Relaxed structures from a DFT study of HCl adsorbed on bare α-Al2O3(1-102)

They can include metastable forms and reference structures, such as a clean host or a free molecule. Learned potentials proposed many of the starting structures, and made any amorphous part.

A slab (Al60ClHO90), relaxed in r2SCAN+rVV10 with the first 50 atoms held:
152
Lattice="10.7983 0 0 0.6738 11.2722 0 0 0 26" pbc="T T F"
O 1.942 0.214 5
O 6.597 0.615 5
O 8.556 2.468 5
O 2.412 2.869 5
O 4.371 4.723 5
O 9.026 5.123 5
O 10.985 6.977 5
O 4.841 7.378 5
O 6.8 9.231 5
O 0.657 9.632 5
Al 8.32 0.701 5.405
Al 1.066 1.7 5.405
Al 4.136 2.955 5.405
Al 7.68 3.955 5.405
Al 10.749 5.21 5.405
Al 3.495 6.209 5.405
Al 6.565 7.464 5.405
Al 10.109 8.464 5.405
Al 2.38 9.719 5.405
Al 5.924 10.718 5.405
O 10.227 0.906 5.92
O 4.373 1.151 5.92
O 6.042 3.16 5.92
O 10.987 3.405 5.92
O 1.858 5.415 5.92
O 6.802 5.66 5.92
O 8.472 7.669 5.92
O 2.618 7.914 5.92
O 4.287 9.924 5.92
O 9.231 10.169 5.92
Al 2.884 0.315 6.686
Al 6.163 1.457 6.686
Al 9.498 2.569 6.686
Al 1.978 3.712 6.686
Al 5.314 4.824 6.686
Al 8.592 5.966 6.686
Al 1.129 7.078 6.686
Al 4.408 8.221 6.686
Al 7.743 9.333 6.686
Al 11.021 10.475 6.686
O 7.975 1.323 7.135
O 1.775 1.754 7.135
O 3.791 3.577 7.135
O 8.389 4.008 7.135
O 10.404 5.831 7.135
O 4.204 6.263 7.135
O 6.22 8.086 7.135
O 10.818 8.517 7.135
O 2.035 10.34 7.135
O 6.633 10.772 7.135
O 5.487 1.722 8.406
O 10.095 2.151 8.414
O 1.304 3.979 8.414
O 5.909 4.41 8.408
O 7.915 6.233 8.413
O 1.726 6.66 8.412
O 3.731 8.488 8.414
O 8.34 8.916 8.41
O 10.345 10.744 8.412
O 4.151 11.169 8.413
Al 8.594 0.928 8.805
Al 1.105 2.051 8.804
Al 4.414 3.175 8.795
Al 7.717 4.304 8.803
Al 11.02 5.433 8.805
Al 3.534 6.564 8.803
Al 6.839 7.694 8.805
Al 10.149 8.818 8.805
Al 2.65 9.947 8.806
Al 5.961 11.073 8.806
O 7.097 0.094 9.493
O 1.232 0.348 9.501
O 2.915 2.353 9.503
O 7.846 2.599 9.495
O 9.523 4.601 9.5
O 3.667 4.856 9.502
O 5.34 6.859 9.505
O 10.279 7.107 9.497
O 1.156 9.114 9.497
O 6.091 9.363 9.496
Al 3.045 0.64 10.196
Al 6.363 1.754 10.2
Al 9.649 2.889 10.199
Al 2.172 4.02 10.194
Al 5.464 5.156 10.188
Al 8.778 6.277 10.187
Al 1.287 7.41 10.186
Al 4.596 8.538 10.192
Al 7.899 9.666 10.192
Al 11.203 10.794 10.198
O 4.848 0.548 10.582
O 9.445 0.974 10.593
O 0.669 2.799 10.587
O 5.283 3.224 10.552
O 7.269 5.053 10.585
O 1.094 5.477 10.583
O 3.095 7.305 10.586
O 7.703 7.735 10.575
O 9.71 9.561 10.581
O 3.515 9.988 10.587
O 9.4 5.884 11.85
O 2.366 0.942 11.863
O 6.93 1.385 11.876
O 8.972 3.196 11.861
O 2.815 3.633 11.873
O 4.768 5.415 11.895
O 0.623 7.702 11.86
O 5.211 8.126 11.859
O 7.231 9.957 11.86
O 1.029 10.39 11.861
Al 4.641 3.438 12.238
Al 5.486 0.184 12.334
Al 8.699 1.25 12.332
Al 1.239 2.346 12.302
Al 7.867 4.616 12.305
Al 0.399 5.761 12.29
Al 3.687 6.898 12.311
Al 7.035 8.024 12.295
Al 10.305 9.15 12.308
Al 2.843 10.258 12.318
O 7.166 6.317 13.048
O 10.565 1.549 13.079
O 4.682 1.805 13.079
O 6.335 3.842 13.082
O 0.524 4.047 13.054
O 2.212 6.039 13.08
O 8.824 8.307 13.068
O 2.965 8.547 13.084
O 4.636 10.568 13.077
O 9.572 10.809 13.076
Al 2.348 4.244 13.548
Al 3.08 0.992 13.602
Al 9.68 3.238 13.594
Al 5.581 5.544 13.555
Al 9.053 6.504 13.579
Al 1.32 7.763 13.595
Al 4.878 8.767 13.589
Al 7.94 10.006 13.595
Al 0.669 11.022 13.588
Al 6.571 2.02 13.944
O 6.391 0.201 14.001
O 8.352 2.079 14
O 2.201 2.495 13.999
O 8.81 4.737 13.978
O 10.779 6.583 13.985
O 4.645 6.976 13.988
O 6.598 8.827 13.988
O 11.245 9.247 13.992
O 2.397 11.105 13.993
O 4.104 4.372 14.127
H 4.398 3.733 14.825
Cl 5.769 2.667 15.92

A slab (Al60ClHO90), relaxed in r2SCAN+rVV10 with the first 50 atoms held:
152
Lattice="10.7983 0 0 0.6738 11.2722 0 0 0 26" pbc="T T F"
O 1.942 0.214 5
O 6.597 0.615 5
O 8.556 2.468 5
O 2.412 2.869 5
O 4.371 4.723 5
O 9.026 5.123 5
O 10.985 6.977 5
O 4.841 7.378 5
O 6.8 9.231 5
O 0.657 9.632 5
Al 8.32 0.701 5.405
Al 1.066 1.7 5.405
Al 4.136 2.955 5.405
Al 7.68 3.955 5.405
Al 10.749 5.21 5.405
Al 3.495 6.209 5.405
Al 6.565 7.464 5.405
Al 10.109 8.464 5.405
Al 2.38 9.719 5.405
Al 5.924 10.718 5.405
O 10.227 0.906 5.92
O 4.373 1.151 5.92
O 6.042 3.16 5.92
O 10.987 3.405 5.92
O 1.858 5.415 5.92
O 6.802 5.66 5.92
O 8.472 7.669 5.92
O 2.618 7.914 5.92
O 4.287 9.924 5.92
O 9.231 10.169 5.92
Al 2.884 0.315 6.686
Al 6.163 1.457 6.686
Al 9.498 2.569 6.686
Al 1.978 3.712 6.686
Al 5.314 4.824 6.686
Al 8.592 5.966 6.686
Al 1.129 7.078 6.686
Al 4.408 8.221 6.686
Al 7.743 9.333 6.686
Al 11.021 10.475 6.686
O 7.975 1.323 7.135
O 1.775 1.754 7.135
O 3.791 3.577 7.135
O 8.389 4.008 7.135
O 10.404 5.831 7.135
O 4.204 6.263 7.135
O 6.22 8.086 7.135
O 10.818 8.517 7.135
O 2.035 10.34 7.135
O 6.633 10.772 7.135
O 5.487 1.725 8.412
O 10.093 2.152 8.411
O 1.302 3.98 8.411
O 5.911 4.406 8.412
O 7.916 6.233 8.413
O 1.725 6.661 8.411
O 3.731 8.489 8.412
O 8.338 8.915 8.412
O 10.344 10.743 8.412
O 4.154 11.169 8.412
Al 8.594 0.929 8.805
Al 1.102 2.053 8.803
Al 4.409 3.182 8.803
Al 7.721 4.306 8.805
Al 11.021 5.435 8.804
Al 3.534 6.561 8.804
Al 6.838 7.69 8.804
Al 10.148 8.815 8.804
Al 2.652 9.945 8.804
Al 5.963 11.07 8.804
O 7.096 0.096 9.497
O 1.233 0.345 9.498
O 2.912 2.35 9.496
O 7.849 2.6 9.502
O 9.526 4.603 9.5
O 3.664 4.854 9.497
O 5.341 6.859 9.498
O 10.276 7.108 9.498
O 1.155 9.113 9.497
O 6.092 9.363 9.497
Al 3.038 0.644 10.19
Al 6.352 1.768 10.191
Al 9.653 2.898 10.202
Al 2.168 4.022 10.188
Al 5.473 5.152 10.191
Al 8.779 6.274 10.194
Al 1.284 7.406 10.19
Al 4.596 8.532 10.189
Al 7.898 9.662 10.19
Al 11.208 10.787 10.191
O 4.848 0.544 10.583
O 9.457 0.971 10.584
O 0.666 2.797 10.577
O 5.274 3.224 10.582
O 7.282 5.049 10.587
O 1.09 5.48 10.579
O 3.094 7.308 10.582
O 7.702 7.733 10.583
O 9.707 9.562 10.583
O 3.517 9.988 10.583
O 2.366 0.943 11.861
O 6.967 1.372 11.86
O 8.996 3.19 11.881
O 2.788 3.623 11.857
O 4.798 5.451 11.858
O 9.398 5.878 11.862
O 0.612 7.704 11.859
O 5.213 8.136 11.86
O 7.227 9.958 11.859
O 1.029 10.387 11.86
Al 5.442 0.124 12.306
Al 8.786 1.253 12.316
Al 1.25 2.382 12.302
Al 4.597 3.492 12.306
Al 7.886 4.621 12.317
Al 0.411 5.742 12.303
Al 3.689 6.891 12.306
Al 7.025 7.999 12.308
Al 10.302 9.144 12.307
Al 2.84 10.254 12.308
O 10.57 1.536 13.068
O 4.712 1.79 13.074
O 6.384 3.798 13.075
O 0.541 4.046 13.051
O 2.202 6.057 13.071
O 7.146 6.299 13.074
O 8.815 8.308 13.073
O 2.961 8.553 13.075
O 4.627 10.562 13.072
O 9.573 10.809 13.076
Al 3.075 0.997 13.585
Al 6.618 1.992 13.583
Al 2.436 4.253 13.577
Al 5.509 5.505 13.583
Al 9.051 6.504 13.585
Al 1.322 7.756 13.585
Al 4.868 8.758 13.587
Al 7.937 10.015 13.585
Al 0.681 11.012 13.586
Al 9.719 3.241 13.661
O 6.381 0.225 13.994
O 8.332 2.079 14.004
O 2.197 2.484 14.001
O 4.159 4.337 13.993
O 8.811 4.74 14.005
O 10.775 6.587 13.996
O 4.633 6.991 13.994
O 6.591 8.845 13.995
O 11.246 9.244 13.995
O 2.405 11.1 13.998
Cl 10.716 2.982 15.989
H 9.611 3.406 16.496

A slab (Al60ClHO90), relaxed in r2SCAN+rVV10 with the first 50 atoms held:
152
Lattice="10.7983 0 0 0.6738 11.2722 0 0 0 26" pbc="T T F"
O 1.942 0.214 5
O 6.597 0.615 5
O 8.556 2.468 5
O 2.412 2.869 5
O 4.371 4.723 5
O 9.026 5.123 5
O 10.985 6.977 5
O 4.841 7.378 5
O 6.8 9.231 5
O 0.657 9.632 5
Al 8.32 0.701 5.405
Al 1.066 1.7 5.405
Al 4.136 2.955 5.405
Al 7.68 3.955 5.405
Al 10.749 5.21 5.405
Al 3.495 6.209 5.405
Al 6.565 7.464 5.405
Al 10.109 8.464 5.405
Al 2.38 9.719 5.405
Al 5.924 10.718 5.405
O 10.227 0.906 5.92
O 4.373 1.151 5.92
O 6.042 3.16 5.92
O 10.987 3.405 5.92
O 1.858 5.415 5.92
O 6.802 5.66 5.92
O 8.472 7.669 5.92
O 2.618 7.914 5.92
O 4.287 9.924 5.92
O 9.231 10.169 5.92
Al 2.884 0.315 6.686
Al 6.163 1.457 6.686
Al 9.498 2.569 6.686
Al 1.978 3.712 6.686
Al 5.314 4.824 6.686
Al 8.592 5.966 6.686
Al 1.129 7.078 6.686
Al 4.408 8.221 6.686
Al 7.743 9.333 6.686
Al 11.021 10.475 6.686
O 7.975 1.323 7.135
O 1.775 1.754 7.135
O 3.791 3.577 7.135
O 8.389 4.008 7.135
O 10.404 5.831 7.135
O 4.204 6.263 7.135
O 6.22 8.086 7.135
O 10.818 8.517 7.135
O 2.035 10.34 7.135
O 6.633 10.772 7.135
O 5.49 1.727 8.408
O 10.093 2.151 8.414
O 1.301 3.977 8.412
O 5.911 4.405 8.413
O 7.918 6.236 8.412
O 1.726 6.659 8.411
O 3.732 8.488 8.411
O 8.337 8.917 8.413
O 10.343 10.743 8.412
O 4.15 11.17 8.406
Al 8.596 0.928 8.804
Al 1.106 2.053 8.804
Al 4.407 3.18 8.803
Al 7.721 4.305 8.806
Al 11.025 5.434 8.804
Al 3.536 6.558 8.805
Al 6.835 7.691 8.802
Al 10.148 8.817 8.803
Al 2.655 9.946 8.805
Al 5.954 11.072 8.795
O 7.095 0.1 9.501
O 1.23 0.345 9.494
O 2.912 2.349 9.495
O 7.849 2.598 9.506
O 9.527 4.602 9.498
O 3.664 4.849 9.499
O 5.342 6.859 9.496
O 10.278 7.109 9.496
O 1.155 9.114 9.497
O 6.092 9.368 9.501
Al 3.021 0.646 10.201
Al 6.357 1.766 10.187
Al 9.668 2.895 10.195
Al 2.163 4.013 10.199
Al 5.468 5.152 10.191
Al 8.784 6.279 10.184
Al 1.29 7.406 10.187
Al 4.589 8.534 10.191
Al 7.895 9.665 10.19
Al 11.214 10.787 10.192
O 4.842 0.552 10.552
O 9.454 0.967 10.584
O 0.674 2.785 10.592
O 5.28 3.218 10.587
O 7.281 5.058 10.579
O 1.09 5.476 10.581
O 3.096 7.307 10.579
O 7.699 7.739 10.583
O 9.703 9.561 10.582
O 3.52 9.991 10.581
O 2.397 0.918 11.878
O 6.957 1.326 11.894
O 8.978 3.188 11.857
O 2.789 3.618 11.862
O 4.798 5.456 11.854
O 9.4 5.881 11.855
O 0.624 7.699 11.855
O 5.215 8.134 11.859
O 7.216 9.987 11.87
O 1.02 10.393 11.862
Al 5.375 0.135 12.237
Al 8.791 1.236 12.309
Al 1.314 2.326 12.334
Al 4.581 3.477 12.306
Al 7.89 4.646 12.297
Al 0.42 5.741 12.309
Al 3.687 6.894 12.308
Al 7.007 7.974 12.295
Al 10.33 9.137 12.289
Al 2.868 10.323 12.332
O 8.82 8.301 13.048
O 10.563 1.537 13.082
O 4.779 1.772 13.08
O 6.393 3.825 13.05
O 0.534 4.043 13.07
O 2.206 6.053 13.075
O 7.151 6.3 13.075
O 2.966 8.565 13.075
O 4.662 10.542 13.074
O 9.553 10.807 13.079
Al 7.984 9.935 13.546
Al 6.617 2.076 13.552
Al 9.708 3.246 13.582
Al 2.433 4.243 13.595
Al 5.504 5.501 13.58
Al 9.06 6.496 13.588
Al 1.334 7.763 13.589
Al 4.862 8.758 13.598
Al 0.679 11.003 13.596
Al 3.127 0.971 13.939
O 8.328 2.083 13.985
O 2.194 2.489 14
O 4.168 4.324 13.98
O 8.822 4.73 13.985
O 10.778 6.593 13.989
O 4.64 6.99 13.991
O 6.602 8.85 13.996
O 11.226 9.236 13.984
O 2.383 11.086 14.001
O 6.448 0.198 14.124
H 5.751 0.095 14.821
Cl 4.109 0.648 15.913

A slab (Al60ClHO90), relaxed in r2SCAN+rVV10 with the first 50 atoms held:
152
Lattice="10.7983 0 0 0.6738 11.2722 0 0 0 26" pbc="T T F"
O 1.942 0.214 5
O 6.597 0.615 5
O 8.556 2.468 5
O 2.412 2.869 5
O 4.371 4.723 5
O 9.026 5.123 5
O 10.985 6.977 5
O 4.841 7.378 5
O 6.8 9.231 5
O 0.657 9.632 5
Al 8.32 0.701 5.405
Al 1.066 1.7 5.405
Al 4.136 2.955 5.405
Al 7.68 3.955 5.405
Al 10.749 5.21 5.405
Al 3.495 6.209 5.405
Al 6.565 7.464 5.405
Al 10.109 8.464 5.405
Al 2.38 9.719 5.405
Al 5.924 10.718 5.405
O 10.227 0.906 5.92
O 4.373 1.151 5.92
O 6.042 3.16 5.92
O 10.987 3.405 5.92
O 1.858 5.415 5.92
O 6.802 5.66 5.92
O 8.472 7.669 5.92
O 2.618 7.914 5.92
O 4.287 9.924 5.92
O 9.231 10.169 5.92
Al 2.884 0.315 6.686
Al 6.163 1.457 6.686
Al 9.498 2.569 6.686
Al 1.978 3.712 6.686
Al 5.314 4.824 6.686
Al 8.592 5.966 6.686
Al 1.129 7.078 6.686
Al 4.408 8.221 6.686
Al 7.743 9.333 6.686
Al 11.021 10.475 6.686
O 7.975 1.323 7.135
O 1.775 1.754 7.135
O 3.791 3.577 7.135
O 8.389 4.008 7.135
O 10.404 5.831 7.135
O 4.204 6.263 7.135
O 6.22 8.086 7.135
O 10.818 8.517 7.135
O 2.035 10.34 7.135
O 6.633 10.772 7.135
O 5.487 1.725 8.412
O 10.092 2.152 8.411
O 1.302 3.98 8.411
O 5.911 4.406 8.412
O 7.916 6.233 8.413
O 1.725 6.661 8.411
O 3.731 8.489 8.412
O 8.338 8.915 8.412
O 10.344 10.743 8.412
O 4.154 11.169 8.412
Al 8.594 0.929 8.805
Al 1.102 2.053 8.803
Al 4.409 3.182 8.803
Al 7.72 4.306 8.805
Al 11.021 5.435 8.804
Al 3.534 6.561 8.803
Al 6.838 7.69 8.804
Al 10.148 8.815 8.804
Al 2.652 9.945 8.804
Al 5.963 11.07 8.803
O 7.096 0.096 9.497
O 1.233 0.345 9.498
O 2.912 2.35 9.496
O 7.849 2.6 9.502
O 9.526 4.603 9.5
O 3.664 4.854 9.497
O 5.341 6.859 9.498
O 10.275 7.108 9.498
O 1.155 9.113 9.497
O 6.092 9.363 9.497
Al 3.038 0.644 10.19
Al 6.352 1.768 10.191
Al 9.652 2.898 10.202
Al 2.168 4.022 10.188
Al 5.473 5.152 10.191
Al 8.779 6.274 10.193
Al 1.284 7.406 10.189
Al 4.596 8.532 10.189
Al 7.898 9.662 10.19
Al 11.208 10.787 10.191
O 4.848 0.544 10.583
O 9.457 0.971 10.584
O 0.666 2.797 10.577
O 5.274 3.224 10.582
O 7.282 5.049 10.587
O 1.09 5.48 10.579
O 3.094 7.308 10.582
O 7.702 7.733 10.583
O 9.707 9.562 10.583
O 3.517 9.989 10.583
O 2.366 0.943 11.861
O 6.967 1.372 11.86
O 8.996 3.19 11.881
O 2.788 3.624 11.857
O 4.798 5.451 11.858
O 9.398 5.878 11.862
O 0.612 7.704 11.859
O 5.213 8.137 11.859
O 7.227 9.959 11.859
O 1.029 10.387 11.86
Al 5.442 0.124 12.306
Al 8.785 1.253 12.316
Al 1.25 2.383 12.302
Al 4.597 3.492 12.306
Al 7.886 4.621 12.317
Al 0.411 5.742 12.303
Al 3.689 6.891 12.306
Al 7.025 7.999 12.307
Al 10.301 9.144 12.307
Al 2.84 10.254 12.308
O 0.541 4.046 13.049
O 10.57 1.536 13.07
O 4.712 1.79 13.074
O 6.384 3.798 13.075
O 2.202 6.057 13.071
O 7.146 6.299 13.074
O 8.815 8.308 13.073
O 2.961 8.553 13.074
O 4.627 10.562 13.072
O 9.573 10.809 13.076
Al 3.075 0.997 13.585
Al 6.617 1.992 13.583
Al 2.436 4.254 13.577
Al 5.509 5.505 13.582
Al 9.051 6.504 13.584
Al 1.322 7.756 13.585
Al 4.868 8.758 13.587
Al 7.937 10.015 13.585
Al 0.681 11.012 13.586
Al 9.718 3.241 13.661
O 6.381 0.225 13.994
O 8.332 2.08 14.003
O 2.197 2.485 14.001
O 4.159 4.337 13.992
O 8.811 4.74 14.006
O 10.775 6.587 13.996
O 4.633 6.991 13.994
O 6.59 8.845 13.995
O 11.246 9.244 13.995
O 2.405 11.1 13.998
Cl 10.709 3.005 15.989
H 9.613 3.459 16.492
